Relaxed structures: amorphous SiO2/HfO2 with an oxide layer of 75% Dy and 25% Mo

Each slab has the added oxide between SiO2 below and HfO2 above. Learned potentials melted, quenched and relaxed it. DFT then relaxed only its middle, for up to 12 steps.

A slab (Dy6Hf24Mo2O111Si24), relaxed in r2SCAN:
167
Lattice="10.5 0 0 0 10.5 0 0 0 30" pbc="T T F"
O 0.84 8.941 5.419
O 9.098 7.178 5.661
O 5.346 7.885 5.738
O 3.725 9.862 5.682
O 8.989 4.465 5.923
O 6.382 10.398 5.873
O 1.665 0.791 5.986
O 8.192 1.866 6.078
O 4.191 5.452 6.114
O 6.791 5.821 6.139
Si 2.143 9.735 6.123
O 2.261 3.598 6.15
Si 9.937 8.491 6.198
Si 5.168 9.394 6.306
O 8.937 9.77 6.287
Si 8.383 5.905 6.408
Si 5.375 6.476 6.536
Si 7.77 0.373 6.586
Si 1.586 2.216 6.748
Si 9.028 3.075 6.775
Si 2.922 4.879 6.942
O 0.037 2.566 6.954
O 1.899 6.135 7.181
O 2.336 8.826 7.484
O 10.449 7.977 7.652
O 5.347 9.317 7.934
O 8.534 5.994 8.033
Si 1.474 7.513 7.961
O 2.355 1.893 8.134
O 5.153 6.781 8.133
O 7.542 0.557 8.182
O 8.458 3.424 8.273
O 3.437 4.273 8.373
Si 5.214 8.133 9.049
Si 8.52 4.809 9.143
Si 2.932 2.97 9.188
O 1.608 7.333 9.535
Si 7.311 10.223 9.62
O 6.725 8.655 9.687
O 3.997 2.003 9.939
O 7.138 4.976 10.032
O 9.701 4.882 10.203
O 4.161 8.223 10.207
O 1.86 3.403 10.318
O 6.24 0.675 10.362
O 8.761 10.205 10.416
O 0.208 1.456 10.981
Si 5.142 1.635 11.028
O 4.756 5.806 10.99
Si 1.282 7.76 11.059
Si 6.029 4.785 11.197
O 0.685 9.285 11.174
O 5.669 3.186 11.296
Si 10.066 10.486 11.347
Si 4.206 7.26 11.543
Si 1.104 2.686 11.554
O 0.184 6.757 11.637
Si 9.982 5.323 11.739
O 2.619 7.357 11.9
O 0.311 3.954 12.263
O 4.756 1.074 12.5
O 2.051 2.101 12.722
O 6.439 4.971 12.736
O 5.096 7.886 12.712
O 9.697 0.114 12.943
O 7.545 1.703 12.919
O 8.966 5.498 12.949
Dy 5.935 2.958 13.674
Si 8.715 1.126 13.792
Dy 4.397 9.664 13.954
Dy 7.111 6.471 14.211
O 2.374 8.767 14.192
Si 2.586 2.321 14.251
O 1.5 5.874 14.333
O 3.865 3.287 14.42
Dy 10.241 4.361 14.559
O 9.457 2.304 14.67
Si 2.006 7.322 14.843
O 2.936 0.86 14.931
O 8.221 0.299 15.136
O 1.501 3.113 15.139
O 5.732 4.987 15.276
O 5.668 8.139 15.346
O 8.333 8.003 15.407
O 5.559 0.338 15.532
O 7.035 2.885 15.624
O 8.559 5.441 15.553
O 3.332 6.855 15.697
O 0.81 7.867 15.856
Dy 1.432 10.015 16.038
Dy 2.775 4.718 16.083
Hf 7.052 9.397 16.111
Hf 9.62 6.866 16.525
Hf 8.533 1.811 16.617
Mo 6.18 4.206 16.84
O 0.439 5.01 16.782
O 3.572 9.479 16.751
O 10.331 0.897 16.86
Hf 4.224 0.883 16.965
O 4.71 3.237 17.166
Hf 4.505 7.621 17.262
O 2.451 1.612 17.514
O 7.496 0.405 17.683
O 6.078 5.795 17.698
O 9.523 8.696 17.668
O 6.21 8.717 17.824
O 7.519 3.317 17.926
O 3.411 5.93 18.037
O 8.813 6.174 18.226
O 1.501 9.825 18.361
Hf 0.775 1.391 18.6
O 0.82 6.931 18.616
O 9.896 2.878 18.775
Hf 0.026 4.98 18.834
O 4.69 0.297 18.962
O 3.842 8.186 19.204
Mo 10.364 8.864 19.227
Hf 6.594 10.099 19.369
O 9.843 0.028 19.575
Hf 2.516 6.612 19.679
Hf 8.028 3.181 19.938
Hf 7.759 6.446 19.916
Hf 2.954 9.963 19.88
O 1.548 4.87 20.14
O 1.794 1.095 20.303
O 7.007 1.386 20.265
O 6.718 4.718 20.296
O 9.192 4.864 20.296
O 9.372 7.883 20.262
O 6.765 8.25 20.3
O 1.547 8.441 20.402
O 2.807 3.007 21.998
O 8.056 3.018 21.99
O 2.809 6.513 21.997
O 8.059 6.504 21.989
O 2.805 10.009 21.997
O 8.053 10.006 21.989
O 0.281 3.011 22.184
O 5.529 3.011 22.184
O 0.284 6.512 22.189
O 5.532 6.51 22.182
O 0.279 10.011 22.183
O 5.528 10.011 22.185
Hf 1.398 1.261 22.48
Hf 6.645 1.261 22.473
Hf 1.401 4.761 22.48
Hf 6.652 4.761 22.475
Hf 1.4 8.262 22.482
Hf 6.648 8.261 22.472
Hf 4.067 3.009 23.58
Hf 9.314 3.01 23.573
Hf 4.069 6.509 23.578
Hf 9.313 6.508 23.576
Hf 4.063 10.009 23.581
Hf 9.312 10.009 23.573
O 8.022 1.262 23.938
O 2.778 4.762 23.95
O 8.023 8.258 23.942
O 2.772 1.259 23.952
O 5.215 1.26 24.005
O 10.462 1.26 24.002
O 5.219 4.76 24.003
O 8.025 4.763 23.951
O 10.466 4.759 24.004
O 2.775 8.262 23.953
O 5.217 8.259 24.001
O 10.464 8.262 24.005

A slab (Dy6Hf24Mo2O111Si24), relaxed in r2SCAN:
167
Lattice="10.5 0 0 0 10.5 0 0 0 30" pbc="T T F"
O 9.739 0.756 5.409
O 1.187 9.284 5.539
O 9.006 8.667 5.737
O 8.738 3.546 5.836
O 8.251 6.157 5.821
Si 10.173 9.781 5.995
O 3.973 8.956 6.138
O 2.245 6.961 6.196
O 6.047 0.08 6.254
Si 9.345 2.083 6.32
O 5.645 2.652 6.346
O 3.972 4.904 6.345
O 6.487 8.022 6.407
Si 2.411 8.58 6.411
Si 8.047 7.609 6.534
Si 8.325 4.835 6.758
Si 5.438 9.182 6.814
O 3.032 2.526 6.864
O 0.265 2.458 6.986
Si 4.377 3.445 6.977
Si 6.451 1.424 7.058
Si 2.793 5.747 7.124
O 8.058 1.578 7.18
Si 1.647 2.975 7.618
O 1.712 4.614 7.596
O 6.914 4.845 7.605
O 10.213 9.863 7.617
O 9.506 5.06 7.87
O 2.159 9.079 7.947
O 8.411 7.379 8.143
O 3.34 6.514 8.437
O 4.755 3.789 8.538
O 0.404 7.352 8.54
O 5.422 9.258 8.457
O 5.941 1.275 8.591
Si 0.667 8.96 8.56
Si 9.608 6.411 8.769
O 1.731 2.239 9.048
Si 6.05 4.673 8.986
Si 5.621 10.481 9.52
O 5.291 5.817 9.876
Si 3.651 5.951 9.923
O 7.084 3.969 10.043
O 2.806 4.561 10.087
O 0.522 9.377 10.078
O 4.199 0.207 10.31
O 9.529 5.948 10.286
Si 1.967 3.227 10.354
O 6.908 10.327 10.506
O 0.473 3.635 10.869
O 3.069 6.827 11.15
O 2.944 2.386 11.364
Si 10.166 4.955 11.398
Si 3.295 0.771 11.53
O 9.47 0.245 11.563
Si 7.399 3.629 11.608
Si 0.375 9.892 11.59
Si 7.853 0.438 11.706
O 1.831 0.151 11.813
O 7.622 2.045 11.75
O 8.765 4.471 12.143
O 0.713 5.845 12.217
Si 2.305 6.221 12.495
O 6.539 7.722 12.493
O 6.24 4.165 12.587
O 0.26 8.791 12.735
O 4.287 0.852 12.815
O 3.018 4.877 12.965
O 7.317 10.268 13.079
Dy 4.272 3.289 13.31
O 2.27 7.359 13.634
Si 6.579 8.894 13.576
Dy 7.303 6.113 13.688
O 5.071 9.282 14.16
O 9.574 6.803 14.353
Mo 0.436 7.909 14.494
Mo 3.896 0.185 14.729
O 3.023 1.804 14.677
O 7.326 8.203 14.842
O 5.238 5.98 14.858
O 2.65 9.557 15.145
O 4.829 3.408 15.446
O 7.311 4.552 15.358
O 10.28 9.365 15.381
O 9.979 2.518 15.655
Si 5.744 4.724 15.78
O 1.292 7.217 15.84
Dy 3.711 7.517 15.765
O 4.785 0.574 16.201
Hf 10.429 0.894 16.481
Dy 9.017 4.131 16.72
Dy 8.366 8.432 16.726
Hf 3.365 2.447 16.836
O 8.643 0.185 16.998
O 1.919 1.047 17.036
O 2.32 3.974 17.249
O 5.575 4.98 17.338
O 5.343 8.01 17.274
O 8.877 6.363 17.368
O 3.105 6.651 17.627
O 10.342 1.578 18.463
Hf 5.02 6.411 18.485
O 3.356 9.704 18.49
Dy 5.384 10.202 18.54
O 4.156 2.11 18.627
O 7.891 3.967 18.561
O 0.021 4.311 18.617
O 7.501 9.132 18.625
Hf 1.925 5.371 18.661
O 0.059 9.516 18.652
Hf 1.814 0.132 19.044
Hf 8.736 0.355 19.104
O 6.917 1.299 19.188
Hf 9.028 5.693 19.282
O 0.567 6.71 19.318
O 3.766 5.105 19.503
O 6.689 6.49 19.596
O 1.952 1.822 20.181
Hf 0.171 2.904 20.207
Hf 7.332 2.972 20.239
Hf 3.633 3.218 20.293
Hf 7.217 8.218 20.426
Hf 0.116 8.342 20.355
O 9.017 1.77 20.581
O 1.789 4.281 20.649
O 5.626 9.418 20.621
O 8.966 7.105 20.652
O 5.524 3.711 20.767
O 8.992 4.286 20.82
O 1.696 9.527 20.762
O 8.914 9.586 20.768
O 0.177 3.033 22.445
O 3.702 3.034 22.448
O 0.192 8.284 22.443
O 3.712 8.285 22.441
O 7.202 8.283 22.446
O 7.19 3.031 22.451
O 0.193 0.311 22.636
O 3.697 0.313 22.634
O 7.196 0.313 22.643
O 0.194 5.559 22.643
O 3.7 5.56 22.644
O 7.196 5.562 22.649
Hf 5.447 4.447 22.937
Hf 8.941 4.447 22.934
Hf 1.944 4.453 22.928
Hf 1.946 9.702 22.921
Hf 5.448 9.698 22.924
Hf 8.943 9.697 22.927
Hf 0.189 1.785 24.028
Hf 3.694 1.783 24.029
Hf 7.192 1.784 24.036
Hf 0.198 7.036 24.029
Hf 3.702 7.038 24.029
Hf 7.2 7.038 24.035
O 1.943 0.643 24.446
O 1.936 3.083 24.395
O 5.441 3.081 24.413
O 8.935 3.081 24.412
O 1.953 8.336 24.392
O 5.452 8.335 24.404
O 8.948 8.334 24.406
O 5.439 0.638 24.452
O 8.944 0.638 24.454
O 1.948 5.896 24.452
O 5.447 5.893 24.46
O 8.951 5.891 24.458

A slab (Dy6Hf24Mo2O111Si24), relaxed in r2SCAN:
167
Lattice="10.5 0 0 0 10.5 0 0 0 29" pbc="T T F"
O 8.508 2.124 5.098
O 2.84 7.321 5.148
O 8 7.351 5.109
O 0.157 7.94 5.066
O 0.565 1.267 5.253
O 5.884 2.443 5.338
O 5.411 6.386 5.313
O 2.162 9.77 5.263
O 3.276 1.653 5.469
O 7.429 4.682 5.467
O 9.048 9.944 5.464
Si 1.643 8.293 5.646
Si 9.534 1 5.731
Si 9.2 8.319 5.715
Si 7.337 3.072 5.772
Si 6.974 6.236 5.785
Si 1.981 0.748 5.878
Si 3.934 6.487 6.008
O 3.195 5.057 6.233
Si 4.66 1.943 6.288
O 4.979 0.571 7.103
O 1.437 8.235 7.242
O 9.583 1.3 7.335
O 9.196 7.953 7.318
O 7.467 2.858 7.38
O 4.41 3.12 7.377
O 7.012 6.582 7.386
O 4.149 7.168 7.449
O 1.915 0.639 7.524
Si 3.121 4.091 7.521
O 1.792 3.168 7.653
O 7.395 0.229 7.95
Si 8.22 1.629 8.138
Si 8.152 7.243 8.346
Si 5.835 0.018 8.356
O 5.543 8.979 8.48
Si 1.863 1.843 8.615
Si 4.21 8.154 8.709
O 3.428 4.92 8.86
Si 1.48 8.307 8.852
O 2.922 9.078 9.01
O 8.75 5.914 9.124
O 3.21 1.788 9.53
O 0.329 9.235 9.53
O 7.694 8.167 9.588
O 5.616 0.787 9.729
O 0.7 1.828 9.725
O 8.418 1.944 9.696
O 1.424 6.893 9.659
O 4.287 7.292 10.033
Si 3.972 5.729 10.137
O 5.561 5.348 10.416
Si 4.45 1.541 10.527
Si 8.878 5.51 10.666
O 5.104 3.007 10.93
O 7.854 4.075 11.033
O 10.41 5.234 11.003
Si 0.117 9.247 11.144
Si 8.333 2.337 11.247
Si 7.752 8.243 11.225
Si 0.773 1.689 11.349
O 2.828 5.559 11.264
Si 1.294 6.322 11.329
Si 6.111 4.201 11.362
O 9.053 9.175 11.541
O 0.71 0.123 11.74
O 8.155 6.622 11.652
O 0.796 7.936 11.825
O 9.832 2.404 11.865
O 4.209 0.895 11.95
O 1.853 2.526 12.149
O 6.536 8.75 12.077
O 7.249 1.69 12.169
O 5.96 4.452 12.915
O 1.158 5.91 12.946
Dy 5.957 0.128 13.243
Dy 4.015 2.958 13.203
Dy 0.57 3.913 13.501
Dy 7.276 5.988 14.117
Dy 0.032 7.266 14.216
O 2.604 4.037 14.257
O 9.281 5.079 14.281
O 4.775 1.565 14.523
O 8.455 7.771 14.699
O 0.981 9.02 15.05
O 6.604 10.26 15.266
O 5.969 7.102 15.455
O 3.972 9.26 15.479
O 4.864 4.343 15.591
O 9.801 0.539 15.686
O 0.576 3.483 15.672
O 0.565 6.127 15.978
Hf 7.28 8.685 16.088
Hf 2.455 4.241 16.216
O 7.584 4.985 16.179
O 2.049 0.637 16.398
Dy 4.398 0.666 16.42
Hf 9.674 4.689 16.434
Mo 0.59 10.165 16.366
Hf 4.295 7.714 16.521
O 2.969 6.173 16.564
Mo 5.97 4.555 16.927
O 3.471 2.838 17.269
O 0.186 8.567 17.517
O 5.748 8.579 17.591
O 6.357 3.018 17.756
Hf 1.358 6.857 17.797
O 8.156 9.27 17.758
O 9.584 3.356 18.043
O 5.338 5.735 17.991
O 2.841 8.319 17.971
O 1.576 4.486 18.119
O 9.699 5.979 18.073
O 10.409 0.469 18.4
O 5.523 0.598 18.599
O 2.721 0.903 19.071
Hf 2.768 2.839 19.133
Hf 9.64 9.267 19.206
Hf 6.47 9.412 19.291
Hf 9.579 1.951 19.41
O 7.95 0.638 19.641
Hf 6.353 2.122 19.591
Hf 10.427 4.912 19.569
Hf 2.833 9.537 19.601
O 1.175 6.328 19.738
O 4.559 2.992 20.013
O 1.002 8.867 20.043
O 0.832 2.985 20.054
O 8.041 3.181 20.082
O 8.046 8.38 20.098
O 4.635 8.771 20.062
O 2.795 4.581 21.694
O 6.292 4.588 21.691
O 9.793 4.582 21.689
O 2.796 9.83 21.693
O 6.293 9.837 21.689
O 9.79 9.833 21.69
O 2.792 2.053 21.886
O 6.292 2.06 21.884
O 9.794 2.055 21.886
O 2.792 7.302 21.887
O 6.293 7.31 21.89
O 9.793 7.305 21.88
Hf 1.044 3.169 22.175
Hf 4.542 3.173 22.175
Hf 8.043 3.174 22.172
Hf 1.043 8.419 22.172
Hf 4.541 8.422 22.177
Hf 8.043 8.424 22.173
Hf 2.792 0.583 23.277
Hf 6.292 0.587 23.274
Hf 9.791 0.584 23.275
Hf 2.792 5.833 23.279
Hf 6.292 5.836 23.278
Hf 9.792 5.835 23.273
O 1.042 4.539 23.646
O 4.544 4.541 23.65
O 8.043 4.542 23.646
O 1.041 9.789 23.644
O 8.043 9.792 23.648
O 1.042 1.731 23.704
O 4.542 1.732 23.701
O 8.041 1.734 23.699
O 1.04 6.982 23.701
O 4.54 6.982 23.705
O 8.046 6.984 23.7
O 4.544 9.791 23.65

A slab (Dy6Hf24Mo2O111Si24), relaxed in r2SCAN:
167
Lattice="10.5 0 0 0 10.5 0 0 0 30" pbc="T T F"
O 2.934 7.616 5.342
O 2.021 5.082 5.495
O 2.283 10.496 5.71
O 10.009 3.853 5.861
O 4.697 5.555 5.9
Si 3.159 6.142 6.026
O 1.854 2.555 6.115
O 7.084 4.106 6.116
Si 2.674 8.983 6.224
Si 1.091 3.98 6.294
O 6.705 0.15 6.474
Si 2.622 1.268 6.694
O 4.266 1.364 6.681
Si 8.585 3.684 6.707
O 9.384 10.019 6.671
Si 6.032 5.204 6.79
O 4.204 9.258 6.801
O 6.965 6.523 7.043
Si 5.177 0.056 7.081
O 8.49 2.088 7.051
O 1.292 8.655 7.055
Si 8.154 0.487 7.202
O 9.471 7.399 7.274
Si 10.236 8.835 7.466
O 2.877 6.383 7.613
O 1.141 4.42 7.86
O 8.774 4.814 7.888
Si 8.352 6.4 7.906
O 2.164 1.002 8.254
O 5.543 4.683 8.264
O 5.476 10.496 8.644
Si 2.068 5.465 8.676
O 8.065 0.122 8.78
O 10.206 9.215 9.047
O 8.116 6.714 9.459
O 3.296 5.08 9.644
O 1.087 6.335 9.611
Si 4.88 4.935 9.737
Si 2.385 1.366 9.877
Si 9.025 9.96 9.886
Si 5.404 0.515 10.159
O 3.873 0.994 10.346
O 2.176 2.925 10.331
O 5.712 6.182 10.39
O 6.491 1.694 10.459
O 7.544 4.29 10.523
Si 7.307 5.903 10.603
O 9.297 0.796 10.713
O 5.063 3.731 10.806
O 1.333 0.601 10.86
O 8.508 8.928 11.033
Si 6.545 3.148 11.159
Si 1.242 6.503 11.209
O 5.712 9.825 11.201
Si 0.012 1.207 11.648
O 2.485 7.436 11.645
O 0.017 2.835 11.666
O 10.366 7.094 11.745
Si 1.521 3.434 11.759
O 1.506 5.052 11.9
O 7.884 6.493 11.991
Si 8.925 7.759 12.066
O 6.929 3.065 12.717
Si 5.515 9.568 12.798
O 3.916 9.221 13.035
O 10.296 0.667 13.133
Si 3.072 7.832 13.106
O 2.125 2.913 13.162
O 6.288 8.315 13.395
O 9.061 8.206 13.597
O 5.968 0.366 13.673
O 3.868 6.643 13.849
O 1.753 8.252 14.009
O 5.005 3.803 14.182
O 8.727 4.191 14.247
Mo 6.945 3.995 14.428
Dy 8.509 10.273 14.377
Dy 2.978 4.549 14.568
Dy 9.431 6.245 14.724
Dy 0.876 1.583 14.907
Dy 4.796 1.74 14.973
O 6.779 5.712 15.059
O 1.023 5.534 15.174
Dy 5.516 7.56 15.246
O 0.222 9.811 15.288
O 2.854 0.049 15.538
O 6.819 2.741 15.639
O 2.829 2.55 15.667
Mo 1.813 9.086 15.684
O 9.246 1.359 15.758
O 7.401 9.109 15.8
O 3.129 7.809 16.198
O 9.364 6.82 16.654
O 3.37 5.11 16.784
Hf 1.624 6.277 16.95
O 0.942 1.307 17.075
O 4.864 1.552 17.149
O 0.912 8.224 17.111
O 5.302 9.012 17.12
Si 6.878 9.414 17.302
Hf 2.849 1.426 17.565
Hf 9.511 1.368 17.749
O 7.363 0.403 17.781
O 8.091 2.899 18.267
Hf 9.576 7.898 18.341
O 7.582 8.346 18.273
Hf 6.254 2.022 18.491
O 0.393 5.847 18.508
O 2.781 10.059 18.453
O 9.971 10.09 18.64
O 0.043 3.02 18.695
O 2.828 3.074 18.653
Hf 4.056 4.985 18.739
O 2.728 6.714 18.655
Hf 4.001 8.453 18.759
O 5.276 6.633 18.856
Hf 9.187 4.492 19.193
O 5.601 3.793 19.267
O 8.483 6.386 19.333
O 5.517 9.153 19.831
O 0.392 8.169 20.013
Hf 1.418 3.076 20.19
Hf 6.809 7.38 20.164
O 5.69 1.363 20.263
Hf 1.462 6.526 20.291
O 2.804 4.793 20.417
Hf 0.801 10.207 20.402
O 2.344 1.264 20.55
O 3.174 7.971 20.631
O 10.22 1.348 20.739
O 8.082 4.043 20.775
O 0.095 4.749 20.761
O 7.947 8.904 20.797
Hf 6.248 3.433 21.459
Hf 6.345 10.166 21.484
O 5.296 5.27 21.576
O 7.765 6.531 21.864
O 7.196 1.706 22.114
O 5.758 8.044 22.103
O 2.23 9.852 22.102
O 1.866 3.208 22.227
O 2.084 6.468 22.241
O 10.241 9.827 22.225
Hf 3.442 1.216 22.364
Hf 9.048 1.073 22.516
O 4.49 3.034 22.516
Hf 3.384 4.829 22.541
Hf 9.081 4.896 22.481
O 10.127 6.686 22.479
Hf 3.673 8.253 22.55
O 9.736 2.992 22.72
O 4.669 10.176 22.788
Hf 8.743 8.195 22.887
O 7.74 9.989 22.884
O 7.172 4.408 23.261
Hf 6.298 6.272 23.34
O 4.303 6.419 23.602
Hf 1.049 9.925 23.814
Hf 0.873 3.041 23.921
Hf 0.987 6.579 23.94
O 2.261 1.257 24.026
O 10.257 1.075 24.208
O 2.253 4.683 24.25
O 2.342 8.304 24.18
O 10.277 4.866 24.261
O 7.574 7.399 24.291
O 10.315 8.336 24.365

A slab (Dy6Hf24Mo2O111Si24), relaxed in r2SCAN:
167
Lattice="10.5 0 0 0 10.5 0 0 0 30" pbc="T T F"
O 0.076 7.246 5.37
O 2.615 6.814 5.545
O 7.717 6.801 5.899
O 5.443 2.107 6.036
O 3.907 4.44 5.95
O 1.752 9.341 6.011
O 6.523 4.466 6.087
Si 1.427 7.761 6.121
O 3.986 0.092 6.196
O 5.176 6.732 6.188
Si 9.23 7.217 6.299
Si 3.738 6.014 6.378
O 6.92 10.473 6.382
Si 5.208 3.607 6.513
O 9.103 8.836 6.484
Si 5.449 0.635 6.716
Si 6.545 5.991 6.655
Si 2.524 10.424 6.943
O 1.488 1.186 7.169
Si 8.323 10.082 7.152
O 9.539 5.99 7.343
O 9.348 0.839 7.354
O 10.342 3.313 7.383
O 1.266 7.563 7.738
Si 0.108 1.765 7.864
O 3.376 6.123 7.963
O 5.057 3.62 8.13
Si 10.142 4.735 8.163
O 5.37 0.556 8.335
O 6.45 5.825 8.305
O 2.964 9.984 8.462
O 7.96 9.428 8.579
Si 2.001 6.512 8.734
O 1.083 5.178 8.774
Si 5.653 4.68 9.193
Si 4.172 0.146 9.341
O 0.436 1.646 9.412
O 9.3 4.448 9.514
O 6.873 3.823 9.907
O 2.328 7.322 10.092
Si 8.396 9.23 10.084
O 9.197 7.826 10.219
O 3.87 1.451 10.257
O 4.716 5.102 10.45
O 4.103 9.418 10.476
O 9.351 10.447 10.48
Si 0.329 0.527 10.567
O 1.379 9.792 10.565
Si 8.193 4.296 10.714
Si 2.627 8.746 10.842
O 7.167 9.248 11.135
O 7.957 5.804 11.341
Si 9.075 6.931 11.57
O 0.453 1.461 11.858
Si 3.917 1.728 11.873
O 8.823 3.399 11.92
O 3.543 3.308 12.04
Si 4.72 4.494 12.007
O 0.017 6.354 12
O 6.059 3.775 12.436
O 2.634 8.487 12.439
O 5.227 1.089 12.576
O 2.777 0.846 12.663
Si 7.511 9.2 12.747
O 8.724 7.997 12.807
Dy 0.32 4.207 12.863
O 4.279 5.661 13.035
O 8.288 0.056 13.198
Si 1.25 1.121 13.244
Dy 7.083 2.052 13.243
Dy 0.811 7.806 13.543
O 6.24 8.883 13.63
Dy 4.193 9.643 13.748
O 0.705 10.242 13.893
O 1.05 2.523 13.991
O 1.863 5.896 13.981
O 9.45 5.245 14.269
Si 3.443 6.079 14.37
O 3.845 7.615 14.837
O 7.251 3.559 14.876
Dy 9.307 10.316 15.231
O 3.359 0.348 15.327
O 7.037 0.838 15.357
Mo 8.142 4.929 15.429
O 10.36 8.249 15.514
O 3.921 5.264 15.73
O 7.024 6.26 15.77
O 10.414 1.328 16.276
O 1.96 3.062 16.535
Hf 2.14 0.924 16.678
O 1.677 6.571 16.716
Dy 5.187 7.136 16.676
Si 6.724 0.174 16.777
O 8.98 4.328 16.869
O 5.526 9.476 17.012
O 1.487 9.517 17.119
O 8.09 9.782 17.063
Mo 0.67 7.91 17.196
Hf 0.033 2.997 17.378
Hf 2.753 4.705 17.409
O 9.596 7.452 17.882
O 6.398 1.229 17.994
O 3.857 6.295 18.236
O 3.431 0.846 18.271
O 0.874 4.696 18.309
O 1.154 1.698 18.561
O 6.794 6.977 18.581
O 3.445 3.617 18.937
Hf 8.053 8.639 18.851
Hf 4.857 10.085 18.932
O 9.508 2.992 19.182
O 1.384 7.834 19.208
O 9.899 9.993 19.263
O 6.632 3.668 19.605
O 6.713 9.85 19.648
O 3.976 8.653 19.827
Hf 2.89 2.054 19.931
Hf 6.787 1.747 19.985
Hf 6.813 5.553 20.017
Hf 10.352 1.373 20.144
Hf 3.278 6.862 20.079
Hf 0.076 4.583 20.164
O 4.876 1.101 20.453
O 8.907 8.016 20.469
Hf 0.204 8.735 20.536
O 1.228 3.028 20.678
O 8.708 5.356 20.681
O 1.584 5.807 20.746
O 4.969 5.87 20.726
O 1.479 0.242 20.768
O 8.467 1.016 20.766
O 3.285 7.147 22.338
O 6.795 7.14 22.334
O 10.302 7.146 22.337
O 3.289 1.899 22.355
O 6.795 1.894 22.353
O 10.298 1.899 22.356
O 3.297 4.618 22.549
O 6.796 4.612 22.539
O 10.297 4.617 22.548
O 3.295 9.871 22.538
O 6.797 9.867 22.532
O 10.3 9.871 22.538
Hf 1.547 0.49 22.836
Hf 5.047 0.484 22.831
Hf 8.548 0.484 22.831
Hf 1.546 5.734 22.827
Hf 5.047 5.728 22.822
Hf 8.547 5.728 22.822
Hf 3.296 3.148 23.942
Hf 6.797 3.145 23.939
Hf 10.296 3.147 23.943
Hf 3.295 8.396 23.924
Hf 6.797 8.393 23.918
Hf 10.299 8.394 23.923
O 5.047 1.849 24.308
O 8.546 1.847 24.311
O 1.546 1.852 24.318
O 1.545 7.101 24.302
O 5.045 7.1 24.289
O 8.548 7.097 24.29
O 5.049 9.54 24.35
O 8.545 9.537 24.348
O 1.547 4.296 24.361
O 5.05 4.294 24.361
O 8.543 4.292 24.36
O 1.547 9.544 24.355
